Relaxed crystal structures

TbTh2Si2 (P4/mbm), relaxed in r2SCAN:
{"group": "P4/mbm", "cell": {"a": 7.695, "c": 4.264}, "sites": [["Tb", "2a", 0, 0, 0], ["Th", "4h", 0.1786, 0.6786, 0.5], ["Si", "4g", 0.3839, 0.8839, 0]]}

ThMoSi2 (Pnma), relaxed in r2SCAN:
{"group": "Pnma", "cell": {"a": 7.628, "b": 3.851, "c": 10.397}, "sites": [["Th", "4c", 0.137, 0.25, 0.1316], ["Mo", "4c", 0.4942, 0.25, 0.8928], ["Si", "4c", 0.1649, 0.25, 0.815], ["Si", "4c", 0.2176, 0.25, 0.4305]]}

LaThSi3 (Cmcm), relaxed in r2SCAN:
{"group": "Cmcm", "cell": {"a": 4.427, "b": 24.915, "c": 4.106}, "sites": [["La", "4c", 0, 0.0691, 0.25], ["Th", "4c", 0, 0.7978, 0.25], ["Si", "4c", 0, 0.3815, 0.25], ["Si", "4c", 0, 0.4766, 0.25], ["Si", "4c", 0, 0.6744, 0.25]]}

ThMgSi2 (I41/amd), relaxed in r2SCAN:
{"group": "I4_1/amd", "origin": 2, "cell": {"a": 4.193, "c": 37.514}, "sites": [["Th", "8e", 0, 0.25, 0.296], ["Mg", "8e", 0, 0.25, 0.1251], ["Si", "8e", 0, 0.25, 0.7642], ["Si", "8e", 0, 0.25, 0.8269]]}

Th3SiBi2 (Fddd), relaxed in r2SCAN:
{"group": "Fddd", "origin": 2, "cell": {"a": 9.035, "b": 12.697, "c": 26.706}, "sites": [["Th", "16e", 0.3464, 0.125, 0.125], ["Th", "32h", 0.1103, 0.362, 0.2135], ["Si", "16g", 0.125, 0.125, 0.0414], ["Bi", "16g", 0.125, 0.125, 0.379], ["Bi", "16g", 0.125, 0.125, 0.5448]]}

Th3SiBi2 (P-3m1), relaxed in r2SCAN:
{"group": "P-3m1", "cell": {"a": 4.453, "c": 11.169}, "sites": [["Si", "1a", 0, 0, 0], ["Th", "2d", "1/3", "2/3", 0.1372], ["Bi", "2d", "2/3", "1/3", 0.3261], ["Th", "1b", 0, 0, 0.5]]}

ThBi (Fm-3m), relaxed in r2SCAN:
{"group": "Fm-3m", "cell": {"a": 6.491}, "sites": [["Th", "4a", 0, 0, 0], ["Bi", "4b", 0.5, 0.5, 0.5]]}

Th3SiBi2 (P-3m1), relaxed in PBEsol:
{"group": "P-3m1", "cell": {"a": 4.396, "c": 11.036}, "sites": [["Si", "1a", 0, 0, 0], ["Th", "2d", "1/3", "2/3", 0.1387], ["Bi", "2d", "2/3", "1/3", 0.3249], ["Th", "1b", 0, 0, 0.5]]}

ThMoSi2 (Cmcm), relaxed in r2SCAN:
{"group": "Cmcm", "cell": {"a": 4.194, "b": 18.025, "c": 4.058}, "sites": [["Th", "4c", 0, 0.0973, 0.25], ["Mo", "4c", 0, 0.7518, 0.25], ["Si", "4c", 0, 0.4662, 0.25], ["Si", "4c", 0, 0.3315, 0.25]]}
